Relaxed structures: R-3m KTbS2(10-14) on P21/c La2SiO5(010)

5 cells of KTbS2(10-14) on 3 of La2SiO5(010), with [12-3-1] along [101]; the film is strained by +4.5% and +1.5% in the plane and −0.9% along its normal. The learned potential PET-MAD placed the film on the substrate, for up to three pairs of terminations. DFT then relaxed up to 6 Å on each side of the interface, with the rest of the substrate held and the rest of the film rigid, and the same atoms of each slab alone.

The interface (35 K, 60 La, 150 O, 70 S, 30 Si and 35 Tb atoms), relaxed in r2SCAN+rVV10:
380
Lattice="4.0497 8.7938 0 -16.9854 8.7938 0 0 0 51.2" pbc="T T F"
O -0.281 3.738 6.522
O -10.254 12.532 6.522
O -3.242 12.532 6.522
O -0.182 1.078 7.309
O -12.997 7.808 7.318
O -5.986 7.808 7.318
O 1.026 7.808 7.318
O -10.156 9.871 7.309
O -3.144 9.871 7.309
La -15.125 8.633 7.365
La -8.114 8.633 7.365
La -1.102 8.633 7.365
La -6.093 5.48 7.569
La 0.918 5.48 7.569
La -9.056 14.274 7.569
Si -0.38 2.646 7.676
Si -10.353 11.44 7.676
Si -3.342 11.44 7.676
O -8.259 6.298 7.753
O -1.247 6.297 7.753
O -11.221 15.091 7.753
O -3.746 5.423 8.106
O -13.719 14.217 8.106
O -6.708 14.217 8.106
O -1.72 2.622 8.675
O 0.806 3.132 8.734
O -11.694 11.416 8.675
O -4.682 11.416 8.675
O -9.168 11.926 8.734
O -2.156 11.926 8.734
Si -9.469 6.111 8.823
Si -2.457 6.111 8.823
Si -12.431 14.904 8.823
La -11.827 8.936 9.001
La -4.815 8.936 9.001
La 2.197 8.936 9.001
O -14.19 9.734 9.122
O -7.178 9.734 9.122
O -0.166 9.734 9.122
O -9.674 7.703 9.236
O -2.663 7.703 9.236
O -12.636 16.497 9.236
La -3.915 3.392 9.515
La -13.889 12.186 9.515
La -6.877 12.186 9.515
O -9.116 5.214 10.123
O -2.104 5.214 10.123
O -12.078 14.008 10.123
O -5.683 5.254 10.159
O 1.329 5.254 10.159
O -8.645 14.048 10.159
La -0.475 3.397 10.881
La -10.449 12.191 10.881
La -3.437 12.191 10.881
O -0.666 0.999 11.043
O -13.076 7.767 11.018
O -6.064 7.767 11.018
O 0.948 7.767 11.018
O -10.639 9.793 11.043
O -3.628 9.793 11.043
La -15.411 8.869 11.066
La -8.399 8.869 11.066
La -1.387 8.869 11.066
Si -5.89 6.204 11.439
Si 1.122 6.204 11.439
Si -8.852 14.997 11.439
O -15.268 11.365 11.494
O -8.256 11.365 11.494
O -1.245 11.365 11.494
O -2.82 3.191 11.758
O -12.793 11.985 11.758
O -5.782 11.985 11.758
O -7.142 5.589 12.298
O -0.131 5.589 12.298
O -10.104 14.383 12.298
O -11.675 6.218 12.547
O -4.664 6.218 12.547
O 2.348 6.218 12.547
Si -4.097 2.626 12.602
Si -14.071 11.42 12.602
Si -7.059 11.42 12.602
O -9.314 7.8 12.965
O -2.303 7.8 12.965
La -11.579 8.693 12.952
La -4.567 8.693 12.952
La 2.444 8.692 12.952
O -13.874 9.844 13.011
O -6.862 9.844 13.011
O 0.149 9.844 13.011
O -12.276 16.594 12.965
La -9.478 5.372 13.172
La -2.466 5.372 13.172
La -12.44 14.166 13.172
O -4.335 3.582 13.873
O -0.83 3.582 13.912
O -14.309 12.375 13.873
O -10.803 12.375 13.912
O -7.297 12.375 13.873
O -3.792 12.375 13.912
La -5.972 5.372 14.613
La 1.04 5.372 14.613
La -8.934 14.166 14.613
O -0.394 1.05 14.774
O -12.82 7.8 14.819
O -5.808 7.8 14.819
O 1.203 7.8 14.819
La -15.085 8.693 14.833
La -8.073 8.693 14.833
La -1.062 8.693 14.833
O -10.368 9.844 14.774
O -3.356 9.844 14.774
Si -0.591 2.627 15.183
O -8.17 6.218 15.237
O -1.158 6.218 15.237
Si -10.565 11.42 15.183
Si -3.553 11.42 15.183
O -11.132 15.012 15.237
O -10.648 5.589 15.487
O -3.636 5.59 15.487
O -13.61 14.383 15.487
O 0.674 3.204 16.048
O -9.299 11.998 16.048
O -2.288 11.998 16.048
O -1.804 2.575 16.298
O -11.778 11.369 16.298
O -4.766 11.369 16.298
Si -9.383 6.167 16.352
Si -2.371 6.167 16.352
Si -12.345 14.961 16.352
La -11.874 8.895 16.703
La -4.862 8.895 16.703
La 2.149 8.895 16.703
O -14.139 9.788 16.716
O -7.127 9.788 16.716
O -0.116 9.788 16.716
O -9.579 7.744 16.761
O -2.568 7.744 16.761
O -12.541 16.538 16.761
La -4.002 3.422 16.922
La -13.975 12.216 16.922
La -6.964 12.216 16.922
O -9.144 5.212 17.624
O -2.132 5.212 17.624
O -12.106 14.006 17.624
O -5.638 5.212 17.663
O 1.373 5.212 17.663
O -8.6 14.006 17.663
La -0.496 3.422 18.364
La -10.47 12.216 18.364
La -3.458 12.216 18.364
O -13.085 7.744 18.525
O -6.073 7.744 18.525
O 0.938 7.744 18.525
O -0.659 0.994 18.57
La -15.38 8.895 18.583
La -8.368 8.895 18.583
La -1.357 8.895 18.583
O -10.633 9.788 18.57
O -3.622 9.788 18.57
Si -5.877 6.167 18.934
Si 1.135 6.167 18.934
Si -8.839 14.961 18.934
O -15.284 11.369 18.988
O -8.272 11.369 18.988
O -1.26 11.369 18.988
O -2.831 3.204 19.238
O -12.805 11.998 19.238
O -5.793 11.998 19.238
O -7.118 5.483 19.818
O -0.129 5.495 19.792
O -10.108 14.369 19.783
Si -4.094 2.639 20.099
O -11.694 6.232 20.056
O -4.7 6.25 20.077
O 2.319 6.224 20.056
Si -14.058 11.392 20.105
Si -7.056 11.422 20.099
O -9.328 7.826 20.442
O -2.357 7.861 20.418
La -11.564 8.726 20.488
La 2.486 8.731 20.531
La -4.553 8.767 20.539
O -13.876 9.825 20.519
O -6.855 9.861 20.53
O 0.175 9.873 20.514
O -12.267 16.599 20.505
La -2.534 5.436 20.635
La -9.508 5.427 20.679
La -12.462 14.179 20.663
O -4.344 3.634 21.338
O -14.259 12.343 21.385
O -7.275 12.401 21.356
O -10.841 12.458 21.549
La 0.933 5.439 22.041
O -1.505 3.644 22.144
La -6.047 5.381 22.133
La -9.014 14.176 22.059
O -0.302 1.249 22.173
O -3.297 10.06 22.23
O -4.361 12.487 22.223
O -10.286 9.939 22.265
O -12.835 7.83 22.403
O -5.742 7.78 22.441
O 1.172 7.817 22.363
La -1.134 8.884 22.379
O -1.246 6.409 22.491
La -15.14 8.726 22.514
La -8.068 8.802 22.455
O -8.209 6.376 22.668
Si -10.447 11.499 22.805
O -13.754 14.478 22.775
O -10.738 5.749 22.901
O -11.212 14.991 22.922
Si -0.55 2.64 23.005
O -3.713 5.674 23.119
Si -3.464 11.448 23.12
O 0.823 3.416 23.39
O -6.091 3.372 23.497
O -9.087 12.127 23.476
Si -9.451 6.334 23.745
Si -2.33 6.351 23.726
Si -12.604 15.072 23.789
O -11.635 11.308 23.909
La -6.519 12.13 23.902
La -3.47 3.363 23.969
O -2.613 7.907 24.032
O -6.872 9.919 24.08
O 0.054 9.969 24.082
La -13.872 12.11 24.054
O -12.81 16.65 24.052
O -9.634 7.883 24.16
La -11.835 8.89 24.176
O -13.981 9.852 24.238
La 1.995 8.713 24.298
O -1.37 2.2 24.36
La -4.89 8.64 24.391
O -4.346 10.973 24.425
O -9.245 5.261 24.926
O -1.738 5.385 24.863
O -12.847 14.119 25.068
K -9.071 10.118 26.473
S 1.236 7.434 26.744
S -6.936 7.537 26.654
K -1.172 10.022 26.675
S -11.477 7.542 26.823
Tb -0.992 5.661 26.902
K -0.523 1.482 26.969
Tb -9.146 5.775 27.036
S -3.15 7.541 27.021
S 1.42 3.852 27.075
S -7.259 12.649 27.108
S -11.4 16.316 27.115
S -3.116 3.722 27.154
K -13.632 10.023 27.166
K -5.064 10.38 27.181
Tb -13.418 14.52 27.164
S -7.095 3.895 27.308
S -11.396 12.526 27.314
Tb -9.454 14.491 27.305
Tb -5.072 5.706 27.394
S -0.855 5.555 29.71
S -9.24 5.637 29.822
Tb 1.309 3.773 29.927
K -11.367 8.194 29.929
K -7.208 8.198 29.919
K 1.184 8.153 29.87
S -13.586 14.383 29.895
S -9.347 14.392 29.906
Tb -7.137 3.742 30.012
Tb -2.898 3.67 29.973
S -5.021 5.612 29.974
K -2.948 8.146 30.017
Tb -11.478 12.474 29.999
Tb -7.252 12.531 29.973
S -0.784 1.871 30.103
K -15.626 8.139 30.069
S -9.318 10.661 30.118
S -0.967 10.659 30.125
S -13.589 10.666 30.156
S -5.161 10.678 30.156
S -7.112 3.71 32.731
S -2.905 3.71 32.731
S 1.302 3.711 32.731
S -11.476 12.504 32.731
S -7.269 12.504 32.731
Tb -0.782 1.835 32.898
K -9.275 6.232 32.897
K -5.068 6.232 32.897
K -0.861 6.232 32.897
Tb -13.56 10.629 32.898
Tb -9.353 10.629 32.898
Tb -5.146 10.629 32.898
Tb -0.939 10.629 32.898
K -13.639 15.026 32.897
K -9.432 15.026 32.897
S -15.645 8.754 33.064
S -11.438 8.754 33.064
S -7.231 8.754 33.064
S -3.024 8.754 33.064
S 1.183 8.754 33.064
S -0.767 1.79 35.649
S -13.545 10.584 35.649
S -9.338 10.584 35.649
S -5.131 10.584 35.649
S -0.924 10.584 35.649
K -7.137 4.312 35.816
K -2.93 4.312 35.816
K 1.277 4.312 35.816
Tb -15.63 8.709 35.816
Tb -11.423 8.709 35.816
Tb -7.215 8.709 35.816
Tb -3.009 8.709 35.816
Tb 1.198 8.709 35.816
K -11.502 13.106 35.816
K -7.295 13.106 35.816
S -9.3 6.834 35.982
S -5.093 6.834 35.982
S -0.886 6.834 35.982
S -13.665 15.628 35.982
S -9.458 15.628 35.982
S -15.614 8.664 38.567
S -11.407 8.664 38.567
S -7.2 8.664 38.567
S -2.993 8.664 38.567
S 1.214 8.664 38.567
K -0.792 2.392 38.734
Tb -9.285 6.789 38.734
Tb -5.078 6.789 38.734
Tb -0.871 6.789 38.734
K -13.571 11.186 38.734
K -9.364 11.186 38.734
K -5.157 11.186 38.734
K -0.95 11.186 38.734
Tb -13.649 15.583 38.734
Tb -9.442 15.583 38.734
S -7.162 4.914 38.901
S -2.955 4.914 38.901
S 1.252 4.914 38.901
S -11.527 13.708 38.901
S -7.32 13.708 38.901
S -9.281 6.756 41.49
S -5.074 6.756 41.49
S -0.867 6.756 41.49
S -13.645 15.55 41.49
S -9.438 15.55 41.49
S -5.047 3.015 41.725
S -0.84 3.015 41.725
Tb -7.162 4.917 41.659
Tb -2.955 4.917 41.659
Tb 1.252 4.917 41.659
K -15.654 9.247 41.656
K -11.447 9.247 41.656
K -7.24 9.247 41.656
K -3.033 9.247 41.656
K 1.174 9.247 41.656
S -13.619 11.809 41.725
S -9.412 11.809 41.725
S -5.205 11.809 41.725
Tb -11.527 13.711 41.659
Tb -7.32 13.711 41.659
Tb -5.036 2.863 44.344
Tb -0.829 2.863 44.344
Tb -13.607 11.656 44.344
Tb -9.4 11.656 44.344
Tb -5.193 11.656 44.344
S -7.156 4.773 44.382
S -2.949 4.773 44.382
S 1.258 4.773 44.382
S -11.52 13.567 44.382
S -7.313 13.567 44.382
K -13.522 7.348 44.685
K -9.315 7.348 44.685
K -5.108 7.348 44.685
K -0.901 7.348 44.685
K 3.306 7.348 44.685
S -15.703 9.948 44.703
S -11.496 9.948 44.703
S -7.289 9.948 44.703
S -3.082 9.948 44.703
S 1.125 9.948 44.703

The strained slab of R-3m KTbS2(10-14) alone (35 K, 70 S and 35 Tb atoms), relaxed in r2SCAN+rVV10:
140
Lattice="4.0497 8.7938 0 -16.9854 8.7938 0 0 0 32" pbc="T T F"
K -0.742 1.298 7.1
S -11.343 7.498 7.113
S -7.136 7.498 7.114
S -2.929 7.498 7.114
S 1.278 7.498 7.113
K -13.525 10.094 7.101
K -9.317 10.091 7.1
K -5.107 10.097 7.104
K -0.898 10.093 7.101
S -11.5 16.292 7.113
S -7.116 3.87 7.413
S -2.909 3.87 7.413
S 1.298 3.869 7.413
S -11.48 12.663 7.413
S -7.273 12.663 7.413
Tb -9.234 5.778 7.465
Tb -5.027 5.779 7.465
Tb -0.82 5.778 7.465
Tb -13.598 14.572 7.465
Tb -9.391 14.572 7.465
Tb -7.109 3.713 10.149
Tb -2.902 3.713 10.149
Tb 1.305 3.713 10.149
S -9.225 5.622 10.083
S -5.018 5.622 10.082
S -0.811 5.622 10.082
Tb -11.473 12.507 10.149
Tb -7.266 12.507 10.149
S -13.589 14.416 10.082
S -9.382 14.416 10.082
K -15.604 8.186 10.162
K -11.397 8.187 10.162
K -7.192 8.187 10.162
K -2.982 8.184 10.163
K 1.223 8.188 10.162
S -0.786 1.878 10.308
S -13.565 10.672 10.308
S -9.358 10.672 10.308
S -5.151 10.672 10.308
S -0.944 10.672 10.308
S -7.109 3.723 12.916
S -2.902 3.723 12.916
S 1.305 3.723 12.916
S -11.473 12.517 12.916
S -7.266 12.517 12.916
Tb -0.779 1.848 13.082
K -9.272 6.245 13.082
K -5.065 6.245 13.082
K -0.858 6.245 13.082
Tb -13.557 10.642 13.082
Tb -9.35 10.642 13.082
Tb -5.143 10.642 13.082
Tb -0.936 10.642 13.082
K -13.636 15.039 13.082
K -9.43 15.039 13.082
S -15.642 8.767 13.249
S -11.435 8.767 13.249
S -7.228 8.767 13.249
S -3.021 8.767 13.249
S 1.186 8.767 13.249
S -0.764 1.803 15.834
S -13.542 10.597 15.834
S -9.335 10.597 15.834
S -5.128 10.597 15.834
S -0.921 10.597 15.834
K -7.134 4.325 16
K -2.927 4.325 16
K 1.28 4.325 16
Tb -15.627 8.722 16
Tb -11.42 8.722 16
Tb -7.213 8.722 16
Tb -3.006 8.722 16
Tb 1.201 8.722 16
K -11.499 13.119 16
K -7.292 13.119 16
S -9.297 6.847 16.167
S -5.09 6.847 16.167
S -0.883 6.847 16.167
S -13.662 15.641 16.167
S -9.455 15.641 16.167
S -15.611 8.677 18.752
S -11.404 8.677 18.752
S -7.197 8.677 18.752
S -2.99 8.677 18.752
S 1.217 8.677 18.752
K -0.789 2.405 18.918
Tb -9.282 6.802 18.918
Tb -5.075 6.802 18.918
Tb -0.868 6.802 18.918
K -13.568 11.199 18.918
K -9.361 11.199 18.918
K -5.154 11.199 18.918
K -0.947 11.199 18.918
Tb -13.646 15.596 18.918
Tb -9.439 15.596 18.918
S -7.159 4.927 19.085
S -2.952 4.927 19.085
S 1.255 4.927 19.085
S -11.524 13.721 19.085
S -7.317 13.721 19.085
S -9.278 6.769 21.674
S -5.071 6.769 21.674
S -0.864 6.769 21.674
S -13.642 15.563 21.674
S -9.435 15.563 21.674
Tb -7.159 4.93 21.843
Tb -2.952 4.93 21.843
Tb 1.255 4.93 21.843
K -15.651 9.26 21.84
K -11.444 9.26 21.84
K -7.237 9.26 21.84
K -3.03 9.26 21.84
K 1.177 9.26 21.84
Tb -11.524 13.724 21.843
Tb -7.317 13.724 21.843
S -5.044 3.028 21.909
S -0.837 3.028 21.909
S -13.616 11.822 21.909
S -9.409 11.822 21.909
S -5.202 11.822 21.909
Tb -5.033 2.875 24.529
Tb -0.826 2.875 24.529
Tb -13.604 11.669 24.529
Tb -9.397 11.669 24.529
Tb -5.19 11.669 24.529
S -7.153 4.786 24.567
S -2.946 4.786 24.567
S 1.261 4.786 24.567
S -11.517 13.58 24.567
S -7.31 13.58 24.567
K -13.519 7.361 24.869
K -9.312 7.361 24.869
K -5.105 7.361 24.869
K -0.898 7.361 24.869
K 3.309 7.361 24.869
S -15.7 9.961 24.888
S -11.493 9.961 24.888
S -7.286 9.961 24.888
S -3.079 9.961 24.888
S 1.128 9.961 24.888
